Relaxed structures: P63/mmc Ti2AlN(0001) on Fm-3m Cu(111)

3 cells of Ti2AlN(0001) on 4 of Cu(111), with [01-10] along [10-1]; the film is strained by −2.0% and −2.0% in the plane and +1.3% along its normal. The learned potential PET-MAD placed the film on the substrate, for up to three pairs of terminations. DFT then relaxed up to 6 Å on each side of the interface, with the rest of the substrate held and the rest of the film rigid, and the same atoms of each slab alone.

The interface (6 Al, 24 Cu, 6 N and 12 Ti atoms), relaxed in r2SCAN+rVV10:
48
Lattice="5.0479 0 0 -2.5239 4.3716 0 0 0 38.4" pbc="T T F"
Cu 1.262 0.724 7.277
Cu 3.787 0.724 7.277
Cu 0.001 2.909 7.277
Cu 2.525 2.909 7.277
Cu 0 1.452 9.305
Cu 2.524 1.452 9.305
Cu -1.262 3.638 9.305
Cu 1.262 3.638 9.305
Cu 0.005 0.002 11.337
Cu 2.529 0.002 11.337
Cu -1.257 2.188 11.337
Cu 1.267 2.188 11.337
Cu 1.288 0.724 13.379
Cu 3.805 0.732 13.39
Cu 0.015 2.911 13.389
Cu 2.533 2.918 13.382
Cu 0.063 1.442 15.433
Cu 2.548 1.477 15.441
Cu -1.258 3.63 15.436
Cu 1.263 3.663 15.454
Cu 2.399 0.07 17.492
Cu -1.121 2.103 17.47
Cu 1.337 2.284 17.562
Cu 2.515 4.335 17.558
Ti 0.72 1.157 19.775
Ti 3.208 2.642 19.758
Ti 0.753 4.057 19.766
N 2.406 1.159 20.928
N -0.127 2.621 20.927
N 2.405 4.082 20.968
Ti 4.081 1.172 22.122
Ti 1.559 2.616 22.125
Ti -0.954 4.077 22.124
Al 0.721 1.166 24.383
Al 3.245 2.623 24.383
Al 0.721 4.08 24.383
Ti 4.087 1.163 26.606
Ti 1.563 2.62 26.606
Ti -0.961 4.078 26.606
N 2.405 1.163 27.792
N -0.119 2.62 27.792
N 2.405 4.077 27.792
Ti 0.724 1.161 28.978
Ti 3.248 2.618 28.978
Ti 0.724 4.076 28.978
Al 4.095 1.158 31.22
Al 1.571 2.616 31.22
Al -0.953 4.073 31.22

The strained slab of P63/mmc Ti2AlN(0001) alone (6 Al, 6 N and 12 Ti atoms), relaxed in r2SCAN+rVV10:
24
Lattice="5.0479 0 0 -2.5239 4.3716 0 0 0 25.6" pbc="T T F"
Ti 0.734 1.178 7.081
Ti 3.258 2.635 7.081
Ti 0.734 4.092 7.081
N 2.414 1.173 8.24
N -0.11 2.631 8.24
N 2.414 4.088 8.24
Ti 4.095 1.171 9.422
Ti 1.571 2.628 9.422
Ti -0.953 4.086 9.422
Al 0.731 1.177 11.681
Al 3.255 2.634 11.681
Al 0.731 4.091 11.681
Ti 4.097 1.175 13.905
Ti 1.573 2.632 13.905
Ti -0.951 4.089 13.905
N 2.415 1.174 15.09
N -0.109 2.631 15.09
N 2.415 4.088 15.09
Ti 0.734 1.173 16.276
Ti 3.258 2.63 16.276
Ti 0.734 4.087 16.276
Al 4.105 1.17 18.518
Al 1.581 2.627 18.518
Al -0.943 4.084 18.518
